Relaxed structures: P6/mmm TiB2(10-12) on I-42d AgGaTe2(110)

6 cells of TiB2(10-12) on 2 of AgGaTe2(110), with [1-210] along [1-10]; the film is strained by −1.6% and −1.9% in the plane and +0.4% along its normal. The learned potential PET-MAD placed the film on the substrate, for up to three pairs of terminations. DFT then relaxed up to 6 Å on each side of the interface, with the rest of the substrate held and the rest of the film rigid, and the same atoms of each slab alone.

The interface (20 Ag, 96 B, 20 Ga, 40 Te and 48 Ti atoms), relaxed in r2SCAN+rVV10:
224
Lattice="5.319 7.1821 0 -9.6979 7.1821 0 0 0 46.08" pbc="T T F"
Te -1.161 6.201 6.704
Te -3.351 13.383 6.704
Te -3.732 2.854 7.315
Te -5.922 10.036 7.315
Ga -1.444 3.987 7.852
Ag -6.53 7.337 7.928
Ag 0.978 7.337 7.928
Ga -3.633 11.169 7.852
Ag -1.96 6.928 9.259
Ag -4.149 14.11 9.259
Te 0.125 2.63 9.426
Te -2.065 9.812 9.426
Ga 2.579 3.597 9.518
Ga 0.39 10.779 9.518
Te -4.708 6.217 9.626
Te 2.801 6.217 9.626
Te -5.873 9.812 11.65
Te 1.635 9.812 11.65
Ag -1.095 3.591 11.729
Ga -5.944 7.182 11.729
Ga 1.565 7.182 11.729
Ag -3.284 10.773 11.729
Te -8.439 6.348 11.808
Te -0.93 6.348 11.808
Te -4.684 6.348 13.884
Te 2.824 6.348 13.884
Ga 0 0 13.963
Te 0.07 2.63 14.042
Ag -4.849 3.591 13.963
Ag 2.659 3.591 13.963
Ga -2.19 7.182 13.963
Te -2.119 9.812 14.042
Te -1.024 6.221 16.118
Te -3.214 13.403 16.118
Ga -1.095 3.591 16.198
Ag -5.944 7.182 16.198
Ag 1.565 7.182 16.198
Ga -3.284 10.773 16.198
Te -3.59 2.757 16.277
Te -5.779 9.939 16.277
Ag 0 0 18.432
Te 0.165 2.757 18.353
Ga -4.849 3.591 18.432
Ga 2.659 3.591 18.432
Ag -2.19 7.182 18.432
Te -2.025 9.939 18.353
Te -4.778 6.221 18.511
Te 2.73 6.221 18.511
Te -5.873 9.812 20.587
Te 1.635 9.812 20.587
Ag -1.095 3.591 20.666
Te -8.439 6.348 20.745
Te -0.93 6.348 20.745
Ga -5.944 7.182 20.666
Ga 1.565 7.182 20.666
Ag -3.284 10.773 20.666
Te -4.598 6.198 22.71
Ag 2.529 3.669 22.804
Te 2.843 6.393 22.804
Te 0.013 2.611 22.947
Ga -9.654 7.165 22.949
Ga -2.167 7.202 22.924
Te -1.959 9.824 22.86
Ag 0.716 10.556 23.201
Ag -6.14 7.206 24.719
Ag 1.553 7.667 24.845
Ga -3.325 10.699 24.908
Te -5.779 9.912 24.999
Ga -0.941 3.7 25.137
Te -0.85 6.32 25.067
Te -3.283 13.343 25.17
Te -3.418 3.024 25.701
Te -4.4 6.772 26.9
Te -1.944 9.734 26.893
Te 0.708 2.699 26.987
Te 2.665 5.928 26.963
Ga -6.27 10.555 27.556
Ag -1.711 7.007 27.721
Ag -4.357 14.014 27.798
Ga -4.173 4.215 28.032
Ti 1 5.049 29.108
Ti -3.822 8.655 29.058
Ti -0.766 2.622 29.192
Ti -5.647 6.278 29.181
Ti 2.792 7.46 29.189
Ti -2.021 11.09 29.167
B -5.631 10 29.462
B -2.566 3.983 29.55
B -0.766 6.373 29.583
B -7.443 7.624 29.634
B 0.969 8.808 29.63
B -3.871 12.425 29.581
B -2.885 2.367 29.93
B -1.113 4.761 29.907
B -7.732 5.998 29.947
B 0.67 7.186 29.93
B -5.978 8.387 29.912
B -4.175 10.802 29.875
Ti -4.699 3.721 30.514
Ti -2.904 6.115 30.476
Ti -9.538 7.327 30.536
Ti -1.122 8.507 30.483
Ti -7.772 9.698 30.513
Ti -5.974 12.119 30.502
B -2.985 9.891 30.846
B -1.692 1.497 30.931
B 0.083 3.889 30.889
B -6.538 5.109 30.932
B 1.856 6.285 30.89
B -4.76 7.503 30.863
B 1.563 4.652 31.333
B -3.282 8.257 31.307
B -0.213 2.262 31.374
B -5.053 5.866 31.356
B 3.331 7.047 31.373
B -1.512 10.644 31.352
Ti -2.062 3.631 31.823
Ti -0.277 6.017 31.826
Ti -5.127 9.624 31.801
Ti -3.353 12.007 31.842
Ti -6.888 7.223 31.862
Ti 1.495 8.407 31.863
B 0.964 1.402 32.317
B 2.736 3.791 32.292
B -3.888 4.995 32.305
B 4.505 6.183 32.313
B -2.117 7.385 32.281
B -0.346 9.774 32.309
B -2.411 5.752 32.749
B -4.186 3.357 32.764
B -9.031 6.945 32.766
B -0.642 8.139 32.753
B -7.257 9.345 32.764
B -5.488 11.732 32.76
Ti -1.177 1.128 33.215
Ti 0.596 3.526 33.203
Ti -6.023 4.718 33.213
Ti 2.367 5.909 33.206
Ti -4.248 7.124 33.194
Ti -2.489 9.506 33.192
B -3.014 2.49 33.687
B -1.241 4.883 33.674
B -7.86 6.078 33.687
B 0.529 7.273 33.679
B -6.084 8.477 33.676
B -4.315 10.865 33.674
B -1.54 3.251 34.133
B 0.233 5.642 34.131
B -6.385 6.843 34.131
B 2.004 8.037 34.133
B -4.612 9.235 34.128
B -2.841 11.627 34.131
Ti -3.375 4.61 34.604
Ti -1.602 7.005 34.604
Ti -8.224 8.201 34.604
Ti 0.171 9.399 34.604
Ti -6.451 10.595 34.604
Ti -4.678 12.99 34.604
B -0.367 2.382 35.055
B 1.406 4.776 35.055
B -5.216 5.973 35.055
B 3.179 7.17 35.055
B -3.443 8.367 35.055
B -1.67 10.761 35.055
B -0.665 0.75 35.512
B 1.108 3.144 35.512
B -5.513 4.341 35.512
B 2.881 5.538 35.512
B -3.74 6.735 35.512
B -1.968 9.129 35.512
Ti -2.502 2.109 35.979
Ti -0.729 4.503 35.979
Ti -7.35 5.7 35.979
Ti 1.044 6.897 35.979
Ti -5.577 8.095 35.979
Ti -3.804 10.489 35.979
B -4.338 3.469 36.433
B -2.565 5.863 36.433
B -9.187 7.06 36.433
B -0.792 8.257 36.433
B -7.414 9.454 36.433
B -5.641 11.848 36.433
B -2.853 4.224 36.884
B -1.08 6.618 36.884
B -7.702 7.815 36.884
B 0.693 9.012 36.884
B -5.929 10.209 36.884
B -4.156 12.603 36.884
Ti 0.124 2.018 37.323
Ti 1.896 4.412 37.323
Ti -4.725 5.61 37.323
Ti 3.669 6.806 37.323
Ti -2.952 8.004 37.323
Ti -1.179 10.398 37.323
B -1.68 3.355 37.86
B 0.093 5.749 37.86
B -6.529 6.946 37.86
B 1.866 8.143 37.86
B -4.756 9.34 37.86
B -2.983 11.734 37.86
B -1.979 1.723 38.312
B -0.206 4.117 38.312
B -6.828 5.314 38.312
B 1.567 6.511 38.312
B -5.055 7.708 38.312
B -3.282 10.102 38.312
Ti -3.856 3.113 38.726
Ti -2.083 5.507 38.726
Ti -8.705 6.704 38.726
Ti -0.31 7.901 38.726
Ti -6.932 9.098 38.726
Ti -5.159 11.492 38.726
B -0.766 0.826 39.16
B 1.007 3.22 39.16
B -5.615 4.417 39.16
B 2.78 5.614 39.16
B -3.842 6.811 39.16
B -2.069 9.206 39.16
B 0.741 1.564 39.445
B 2.514 3.958 39.445
B -4.108 5.156 39.445
B 4.287 6.353 39.445
B -2.335 7.55 39.445
B -0.562 9.944 39.445

The strained slab of P6/mmm TiB2(10-12) alone (96 B and 48 Ti atoms), relaxed in r2SCAN+rVV10:
144
Lattice="5.319 7.1821 0 -9.6979 7.1821 0 0 0 24" pbc="T T F"
Ti -0.704 2.646 6.871
Ti 1.069 5.04 6.871
Ti -5.553 6.237 6.871
Ti 2.842 7.434 6.871
Ti -3.78 8.631 6.871
Ti -2.007 11.025 6.871
B -2.559 4.02 7.275
B -0.786 6.414 7.275
B -7.408 7.611 7.275
B 0.987 8.808 7.275
B -5.635 10.005 7.275
B -3.862 12.399 7.275
B -2.87 2.397 7.551
B -1.097 4.79 7.551
B -7.719 5.988 7.551
B 0.676 7.185 7.551
B -5.946 8.382 7.551
B -4.173 10.776 7.551
Ti -4.666 3.727 8.165
Ti -2.893 6.121 8.165
Ti -9.515 7.318 8.165
Ti -1.12 8.515 8.165
Ti -7.742 9.712 8.165
Ti -5.969 12.106 8.165
B -1.674 1.511 8.578
B 0.099 3.905 8.578
B -6.523 5.102 8.578
B 1.872 6.299 8.578
B -4.75 7.496 8.578
B -2.977 9.89 8.578
B -0.189 2.265 9.042
B 1.584 4.659 9.042
B -5.038 5.856 9.042
B 3.357 7.053 9.042
B -3.265 8.25 9.042
B -1.492 10.644 9.042
Ti -2.026 3.625 9.536
Ti -0.253 6.019 9.536
Ti -6.875 7.216 9.536
Ti 1.52 8.413 9.536
Ti -5.102 9.61 9.536
Ti -3.329 12.004 9.536
B 0.984 1.396 9.985
B 2.757 3.79 9.985
B -3.865 4.987 9.985
B 4.53 6.184 9.985
B -2.092 7.381 9.985
B -0.319 9.775 9.985
B -4.164 3.355 10.442
B -2.391 5.749 10.442
B -9.013 6.946 10.442
B -0.618 8.143 10.442
B -7.24 9.34 10.442
B -5.467 11.734 10.442
Ti -1.157 1.128 10.891
Ti 0.616 3.522 10.891
Ti -6.006 4.719 10.891
Ti 2.389 5.916 10.891
Ti -4.233 7.113 10.891
Ti -2.46 9.507 10.891
B -2.995 2.49 11.369
B -1.223 4.884 11.369
B -7.844 6.081 11.369
B 0.55 7.278 11.369
B -6.072 8.475 11.369
B -4.298 10.869 11.369
B -1.521 3.251 11.818
B 0.252 5.645 11.818
B -6.37 6.842 11.818
B 2.025 8.039 11.818
B -4.597 9.236 11.818
B -2.824 11.63 11.818
Ti -3.358 4.612 12.29
Ti -1.585 7.006 12.29
Ti -8.207 8.203 12.29
Ti 0.188 9.4 12.29
Ti -6.434 10.597 12.29
Ti -4.661 12.991 12.29
B -0.349 2.383 12.742
B 1.424 4.777 12.742
B -5.198 5.974 12.742
B 3.197 7.171 12.742
B -3.425 8.368 12.742
B -1.652 10.762 12.742
B -0.647 0.751 13.199
B 1.126 3.145 13.199
B -5.496 4.342 13.199
B 2.899 5.539 13.199
B -3.723 6.736 13.199
B -1.95 9.13 13.199
Ti -2.484 2.111 13.666
Ti -0.711 4.505 13.666
Ti -7.333 5.702 13.666
Ti 1.062 6.899 13.666
Ti -5.56 8.096 13.666
Ti -3.787 10.49 13.666
B -4.321 3.47 14.12
B -2.548 5.864 14.12
B -9.17 7.061 14.12
B -0.775 8.258 14.12
B -7.397 9.456 14.12
B -5.624 11.85 14.12
B -2.836 4.225 14.571
B -1.063 6.619 14.571
B -7.685 7.816 14.571
B 0.71 9.013 14.571
B -5.912 10.21 14.571
B -4.139 12.604 14.571
Ti 0.141 2.02 15.01
Ti 1.914 4.414 15.01
Ti -4.708 5.611 15.01
Ti 3.687 6.808 15.01
Ti -2.935 8.005 15.01
Ti -1.162 10.399 15.01
B -1.663 3.356 15.547
B 0.11 5.75 15.547
B -6.512 6.947 15.547
B 1.883 8.144 15.547
B -4.739 9.341 15.547
B -2.966 11.735 15.547
B -1.962 1.724 15.998
B -0.189 4.118 15.998
B -6.811 5.315 15.998
B 1.584 6.512 15.998
B -5.038 7.709 15.998
B -3.265 10.103 15.998
Ti -3.839 3.114 16.413
Ti -2.066 5.508 16.413
Ti -8.687 6.705 16.413
Ti -0.293 7.902 16.413
Ti -6.914 9.099 16.413
Ti -5.141 11.493 16.413
B -0.749 0.828 16.847
B 1.024 3.222 16.847
B -5.597 4.419 16.847
B 2.797 5.616 16.847
B -3.824 6.813 16.847
B -2.051 9.207 16.847
B 0.758 1.566 17.132
B 2.531 3.96 17.132
B -4.091 5.157 17.132
B 4.304 6.354 17.132
B -2.318 7.551 17.132
B -0.545 9.945 17.132

The interface (20 Ag, 96 B, 20 Ga, 40 Te and 48 Ti atoms), relaxed in r2SCAN+rVV10:
224
Lattice="5.319 7.1821 0 -9.6979 7.1821 0 0 0 46.08" pbc="T T F"
Te -1.161 6.201 6.769
Te -3.351 13.383 6.769
Te -3.732 2.854 7.379
Te -5.922 10.036 7.379
Ga -1.444 3.987 7.916
Ga -3.633 11.169 7.916
Ag -6.53 7.337 7.992
Ag 0.978 7.337 7.992
Ag -1.96 6.928 9.323
Ag -4.149 14.11 9.323
Te 0.125 2.63 9.49
Te -2.065 9.812 9.49
Ga 2.579 3.597 9.582
Ga 0.39 10.779 9.582
Te -4.708 6.217 9.69
Te 2.801 6.217 9.69
Te -5.873 9.812 11.714
Te 1.635 9.812 11.714
Ag -1.095 3.591 11.793
Ga -5.944 7.182 11.793
Ga 1.565 7.182 11.793
Ag -3.284 10.773 11.793
Te -8.439 6.348 11.872
Te -0.93 6.348 11.872
Te -4.684 6.348 13.948
Te 2.824 6.348 13.948
Ga 0 0 14.027
Ag -4.849 3.591 14.027
Ag 2.659 3.591 14.027
Ga -2.19 7.182 14.027
Te 0.07 2.63 14.106
Te -2.119 9.812 14.106
Te -1.024 6.221 16.183
Te -3.214 13.403 16.183
Te -3.59 2.757 16.341
Ga -1.095 3.591 16.262
Ag -5.944 7.182 16.262
Ag 1.565 7.182 16.262
Te -5.779 9.939 16.341
Ga -3.284 10.773 16.262
Te 0.165 2.757 18.417
Te -2.025 9.939 18.417
Ag 0 0 18.496
Ga -4.849 3.591 18.496
Ga 2.659 3.591 18.496
Ag -2.19 7.182 18.496
Te -4.778 6.221 18.575
Te 2.73 6.221 18.575
Ag -1.095 3.591 20.73
Ga -5.944 7.182 20.73
Ga 1.565 7.182 20.73
Te -5.873 9.812 20.651
Te 1.635 9.812 20.651
Ag -3.284 10.773 20.73
Te -8.439 6.348 20.809
Te -0.93 6.348 20.809
Ag 2.577 3.57 22.921
Te -4.711 6.328 22.885
Te 2.754 6.337 22.881
Ga 5.235 7.21 22.913
Te 0.001 2.643 23.043
Ag -4.774 3.55 23.038
Ga -2.21 7.161 22.98
Te -2.081 9.796 23.069
Ag -6.208 7.37 24.934
Ag 1.273 7.439 24.924
Ga -3.496 10.771 25.047
Te -3.408 13.393 25.089
Te -1.178 6.224 25.228
Ga -1.027 3.534 25.32
Te -5.935 10.047 25.314
Te -3.563 2.899 25.445
Te 0.507 2.394 27.187
Te -5.732 5.699 27.335
Te 2.368 6.442 27.365
Te -2.435 9.933 27.396
Ag -4.551 13.954 27.616
Ag -2.04 7.124 27.725
Ga -6.813 10.697 27.807
Ga -4.088 3.719 28.034
B -7.422 6.394 28.87
B 1.006 7.494 28.901
B -3.84 11.101 28.872
B -0.734 5.088 29.023
B -5.588 8.694 29.01
B -2.457 2.663 29.056
B -3.507 12.718 29.226
B -2.23 4.329 29.302
B -0.442 6.708 29.308
B -7.059 7.969 29.341
B 1.35 9.117 29.292
B -5.303 10.323 29.274
Ti -0.412 3.014 29.738
Ti -1.676 11.388 29.744
Ti 1.335 5.371 29.802
Ti -5.231 6.662 29.814
Ti 3.161 7.791 29.782
Ti -3.522 8.961 29.795
B -4.708 13.61 30.146
B -3.409 5.219 30.219
B -1.647 7.624 30.172
B -8.257 8.819 30.232
B 0.147 10.015 30.184
B -6.502 11.216 30.194
B -3.118 6.86 30.644
B -1.331 9.254 30.627
B -0.029 0.868 30.652
B 1.737 3.264 30.678
B -4.868 4.459 30.685
B 3.526 5.65 30.659
Ti -7.888 6.706 31.142
Ti 0.485 7.899 31.125
Ti -4.356 11.493 31.109
Ti -3.066 3.111 31.213
Ti -1.308 5.516 31.192
Ti -6.146 9.11 31.189
B -1.2 1.737 31.597
B 0.56 4.131 31.604
B -6.05 5.338 31.586
B 2.346 6.522 31.588
B -4.277 7.731 31.622
B -2.499 10.12 31.578
B 2.633 8.16 32.049
B -3.989 9.375 32.045
B -2.216 11.76 32.026
B -0.917 3.377 32.06
B 0.857 5.772 32.051
B -5.763 6.973 32.066
Ti 0.921 2.016 32.522
Ti 2.692 4.419 32.525
Ti -3.934 5.612 32.531
Ti 4.468 6.802 32.507
Ti -2.152 8.012 32.514
Ti -0.387 10.4 32.519
B -2.088 4.246 33.001
B -0.314 6.647 32.984
B -6.941 7.839 32.995
B 1.453 9.031 32.986
B -5.165 10.244 32.983
B -3.394 12.631 32.966
B -3.564 3.484 33.448
B -1.792 5.885 33.438
B -8.415 7.078 33.439
B -0.02 8.275 33.441
B -6.639 9.475 33.442
B -4.864 11.869 33.438
Ti -1.729 2.127 33.896
Ti 0.042 4.523 33.902
Ti -6.578 5.718 33.894
Ti 1.816 6.915 33.893
Ti -4.804 8.116 33.899
Ti -3.028 10.51 33.885
B 0.116 0.763 34.37
B 1.889 3.157 34.37
B -4.733 4.354 34.37
B 3.662 5.551 34.37
B -2.96 6.748 34.37
B -1.187 9.142 34.37
B 0.414 2.396 34.817
B 2.188 4.79 34.817
B -4.434 5.987 34.817
B 3.96 7.184 34.817
B -2.661 8.381 34.817
B -0.888 10.775 34.817
Ti -2.603 4.63 35.291
Ti -0.83 7.024 35.291
Ti -7.452 8.222 35.291
Ti 0.943 9.418 35.291
Ti -5.679 10.616 35.291
Ti -3.906 13.01 35.291
B -0.757 3.263 35.741
B 1.016 5.657 35.741
B -5.606 6.854 35.741
B 2.789 8.051 35.741
B -3.833 9.248 35.741
B -2.06 11.642 35.741
B -2.238 2.507 36.182
B -0.465 4.901 36.182
B -7.087 6.098 36.182
B 1.308 7.295 36.182
B -5.314 8.492 36.182
B -3.541 10.886 36.182
Ti -0.393 1.139 36.636
Ti 1.38 3.533 36.636
Ti -5.242 4.73 36.636
Ti 3.153 5.927 36.636
Ti -3.469 7.124 36.636
Ti -1.696 9.518 36.636
B -3.407 3.372 37.136
B -1.634 5.766 37.136
B -8.256 6.963 37.136
B 0.139 8.16 37.136
B -6.483 9.357 37.136
B -4.71 11.751 37.136
B -3.117 5.011 37.601
B -1.344 7.405 37.601
B -7.966 8.602 37.601
B 0.429 9.799 37.601
B -6.193 10.996 37.601
B -4.42 13.39 37.601
Ti -1.242 3.622 38.01
Ti 0.531 6.016 38.01
Ti -6.09 7.213 38.01
Ti 2.304 8.41 38.01
Ti -4.317 9.607 38.01
Ti -2.545 12.001 38.01
B 0.545 2.299 38.654
B 2.318 4.693 38.654
B -4.303 5.89 38.654
B 4.091 7.087 38.654
B -2.53 8.284 38.654
B -0.758 10.678 38.654
B -0.934 1.542 38.904
B 0.839 3.936 38.904
B -5.783 5.133 38.904
B 2.612 6.33 38.904
B -4.01 7.527 38.904
B -2.237 9.921 38.904
Ti -3.892 3.731 39.332
Ti -2.119 6.125 39.332
Ti -8.741 7.322 39.332
Ti -0.346 8.519 39.332
Ti -6.968 9.716 39.332
Ti -5.195 12.11 39.332

The strained slab of P6/mmm TiB2(10-12) alone (96 B and 48 Ti atoms), relaxed in r2SCAN+rVV10:
144
Lattice="5.319 7.1821 0 -9.6979 7.1821 0 0 0 24" pbc="T T F"
B -2.523 2.685 6.87
B -0.75 5.079 6.87
B -7.372 6.276 6.87
B 1.023 7.473 6.87
B -5.599 8.67 6.87
B -3.826 11.064 6.87
B -2.238 4.328 7.177
B -0.465 6.722 7.177
B -7.087 7.919 7.177
B 1.308 9.116 7.177
B -5.314 10.313 7.177
B -3.541 12.707 7.177
Ti -0.474 3.021 7.56
Ti 1.299 5.415 7.56
Ti -5.323 6.612 7.56
Ti 3.072 7.809 7.56
Ti -3.55 9.006 7.56
Ti -1.777 11.4 7.56
B -3.465 5.236 7.987
B -1.692 7.63 7.987
B -8.314 8.827 7.987
B 0.081 10.024 7.987
B -6.541 11.221 7.987
B -4.768 13.616 7.987
B -0.091 0.884 8.43
B 1.682 3.278 8.43
B -4.94 4.475 8.43
B 3.455 5.672 8.43
B -3.167 6.869 8.43
B -1.394 9.263 8.43
Ti -3.132 3.136 8.976
Ti -1.359 5.53 8.976
Ti -7.981 6.727 8.976
Ti 0.414 7.924 8.976
Ti -6.208 9.121 8.976
Ti -4.435 11.515 8.976
B -1.261 1.75 9.394
B 0.512 4.145 9.394
B -6.11 5.341 9.394
B 2.285 6.538 9.394
B -4.337 7.736 9.394
B -2.564 10.13 9.394
B -0.971 3.389 9.857
B 0.802 5.783 9.857
B -5.82 6.98 9.857
B 2.575 8.177 9.857
B -4.047 9.374 9.857
B -2.274 11.768 9.857
Ti 0.862 2.032 10.313
Ti 2.635 4.426 10.313
Ti -3.987 5.623 10.313
Ti 4.408 6.82 10.313
Ti -2.214 8.017 10.313
Ti -0.441 10.411 10.313
B -2.148 4.261 10.787
B -0.375 6.655 10.787
B -6.997 7.852 10.787
B 1.398 9.049 10.787
B -5.224 10.246 10.787
B -3.451 12.64 10.787
B -3.623 3.5 11.24
B -1.85 5.894 11.24
B -8.472 7.091 11.24
B -0.077 8.288 11.24
B -6.699 9.485 11.24
B -4.926 11.879 11.24
Ti -1.781 2.136 11.699
Ti -0.008 4.53 11.699
Ti -6.63 5.727 11.7
Ti 1.765 6.924 11.699
Ti -4.857 8.121 11.699
Ti -3.084 10.515 11.7
B 0.056 0.774 12.172
B 1.829 3.168 12.172
B -4.792 4.365 12.172
B 3.602 5.563 12.172
B -3.019 6.76 12.172
B -1.246 9.153 12.172
B 0.355 2.407 12.618
B 2.128 4.801 12.618
B -4.494 5.998 12.618
B 3.901 7.195 12.618
B -2.721 8.392 12.618
B -0.948 10.786 12.618
Ti -2.662 4.642 13.093
Ti -0.889 7.036 13.093
Ti -7.511 8.233 13.093
Ti 0.884 9.43 13.093
Ti -5.738 10.627 13.093
Ti -3.965 13.021 13.093
B -0.816 3.274 13.543
B 0.957 5.668 13.543
B -5.665 6.865 13.543
B 2.73 8.062 13.543
B -3.892 9.259 13.543
B -2.119 11.653 13.543
B -2.297 2.518 13.983
B -0.524 4.912 13.983
B -7.146 6.109 13.983
B 1.249 7.306 13.983
B -5.373 8.503 13.983
B -3.6 10.897 13.983
Ti -0.452 1.15 14.438
Ti 1.321 3.544 14.438
Ti -5.301 4.741 14.438
Ti 3.094 5.938 14.438
Ti -3.528 7.135 14.438
Ti -1.755 9.529 14.438
B -3.467 3.383 14.937
B -1.694 5.777 14.937
B -8.315 6.974 14.937
B 0.079 8.171 14.937
B -6.542 9.368 14.937
B -4.769 11.762 14.937
B -3.176 5.022 15.403
B -1.403 7.416 15.403
B -8.025 8.613 15.403
B 0.37 9.81 15.403
B -6.252 11.008 15.403
B -4.479 13.402 15.403
Ti -1.301 3.634 15.811
Ti 0.472 6.028 15.811
Ti -6.15 7.225 15.811
Ti 2.245 8.422 15.811
Ti -4.377 9.619 15.811
Ti -2.604 12.013 15.811
B 0.486 2.311 16.456
B 2.259 4.705 16.456
B -4.363 5.902 16.456
B 4.032 7.099 16.456
B -2.59 8.296 16.456
B -0.817 10.69 16.456
B -0.993 1.553 16.705
B 0.78 3.947 16.705
B -5.842 5.144 16.705
B 2.553 6.341 16.705
B -4.069 7.538 16.705
B -2.296 9.932 16.705
Ti -3.951 3.743 17.134
Ti -2.178 6.137 17.134
Ti -8.8 7.334 17.134
Ti -0.405 8.531 17.134
Ti -7.027 9.728 17.134
Ti -5.254 12.122 17.134
